Relaxed structures: AlAs0.625Sb0.375/In0.5625Al0.4375As on AlAs0.9375Sb0.0625(001)

Each layer is strained to the substrate's lattice, and an alloy is one quasirandom cell.

A superlattice of the two layers (Al35As41In13Sb7), relaxed in r2SCAN:
96
Lattice="8.0568 0 0 0 8.0568 0 0 0 36.2795" pbc="T T T"
Al 8.043 0.006 0.753
Al 8.043 4.021 0.82
Al 4.041 8.041 0.825
Al 4.042 4.044 0.864
As 1.989 0.016 2.189
As 6.069 8.055 2.219
As 1.996 4.011 2.256
As 6.062 4.026 2.287
Al 1.928 6.07 3.617
Al 2.005 1.983 3.682
Al 6.053 1.982 3.689
Al 6.131 6.069 3.652
As 4.027 1.945 5.112
As 0.003 1.971 5.121
As 0.011 6.099 5.139
Sb 4.02 6.083 5.19
Al 0.004 4.031 6.458
Al 0.004 0.017 6.65
Al 4.026 3.88 6.583
Al 4.027 0.122 6.775
As 1.974 0.058 8.154
As 6.084 0.057 8.151
Sb 1.971 3.993 8.167
Sb 6.087 3.995 8.162
Al 2.011 6.162 9.629
Al 6.047 6.162 9.629
Al 1.892 1.916 9.759
Al 6.166 1.917 9.758
As 0.002 1.962 11.308
Sb 4.028 1.982 11.274
Sb 0.001 6.078 11.296
Sb 4.029 6.083 11.286
Al 0.003 3.912 12.795
Al 0.003 0.103 12.892
Al 4.026 4.022 12.901
Al 4.026 0.014 12.974
As 6.062 0.052 14.343
As 1.98 3.989 14.285
As 6.078 3.983 14.272
As 1.996 0.046 14.356
Al 6.141 6.029 15.648
Al 1.918 6.029 15.68
Al 2.032 2.037 15.817
Al 6.025 2.038 15.81
As 8.041 6.049 17.144
As 8.054 2.007 17.178
Sb 4.047 5.956 17.204
As 4.032 2.103 17.276
In 8.035 4.037 18.792
In 8.033 8.045 18.827
In 4.05 0.055 18.905
Al 4.048 3.957 18.878
As 2.089 4.099 20.318
As 5.969 4.005 20.401
As 1.99 7.976 20.476
As 6.066 0.013 20.559
In 2.002 2.062 21.947
Al 6.048 2.059 21.911
Al 2.024 5.985 21.872
Al 6.031 5.99 21.87
As 4.03 5.934 23.296
As 8.053 5.922 23.285
As 4.146 2.109 23.43
As 7.933 2.115 23.451
Al 4.061 4.063 24.883
Al 8.021 4.069 24.898
In 4.064 8.011 24.883
In 8.013 8.002 24.902
As 2.019 4.039 26.245
As 6.035 4.148 26.365
As 2.025 0.001 26.464
As 6.022 7.949 26.584
In 2.042 2.087 27.996
In 6.021 2.08 27.995
In 2.039 5.981 28.004
Al 6.021 5.983 27.999
As 7.947 6.008 29.471
As 0.003 2.03 29.592
As 4.143 5.913 29.564
As 4.032 2.133 29.687
In 4.065 8.013 31.126
In 8.012 8.009 31.14
Al 4.067 4.065 31.171
In 8.017 4.06 31.187
As 2.118 4.156 32.641
As 2.015 7.93 32.716
As 5.935 4.034 32.772
As 6.032 8.05 32.845
In 2.048 2.036 34.158
Al 6.013 2.032 34.206
Al 2.032 6.02 34.217
Al 6.023 6.023 34.228
As 0.002 6.014 35.634
As 4.118 2.024 35.75
As 7.972 2.038 35.665
As 4.025 6.031 35.678
